Relaxed crystal structures

CeNi6Zn6 (Immm), relaxed in r2SCAN:
{"group": "Immm", "cell": {"a": 4.879, "b": 8.251, "c": 8.562}, "sites": [["Ce", "2a", 0, 0, 0], ["Ni", "4h", 0, 0.2743, 0.5], ["Ni", "8k", 0.25, 0.25, 0.25], ["Zn", "4g", 0, 0.3458, 0], ["Zn", "4i", 0, 0, 0.3533], ["Zn", "4j", 0.5, 0, 0.2102]]}

YNi6Zn6 (Immm), relaxed in r2SCAN:
{"group": "Immm", "cell": {"a": 4.892, "b": 8.209, "c": 8.503}, "sites": [["Y", "2a", 0, 0, 0], ["Ni", "4h", 0, 0.2693, 0.5], ["Ni", "8k", 0.25, 0.25, 0.25], ["Zn", "4g", 0, 0.3429, 0], ["Zn", "4i", 0, 0, 0.3509], ["Zn", "4j", 0.5, 0, 0.2036]]}

CeNi6Zn6 (Immm), relaxed in revTPSS:
{"group": "Immm", "cell": {"a": 4.842, "b": 8.214, "c": 8.493}, "sites": [["Ce", "2a", 0, 0, 0], ["Ni", "4h", 0, 0.2756, 0.5], ["Ni", "8k", 0.25, 0.25, 0.25], ["Zn", "4g", 0, 0.3465, 0], ["Zn", "4i", 0, 0, 0.3534], ["Zn", "4j", 0.5, 0, 0.2101]]}

YNi6Zn6 (Immm), relaxed in revTPSS:
{"group": "Immm", "cell": {"a": 4.854, "b": 8.185, "c": 8.448}, "sites": [["Y", "2a", 0, 0, 0], ["Ni", "4h", 0, 0.2705, 0.5], ["Ni", "8k", 0.25, 0.25, 0.25], ["Zn", "4g", 0, 0.344, 0], ["Zn", "4i", 0, 0, 0.3512], ["Zn", "4j", 0.5, 0, 0.2038]]}
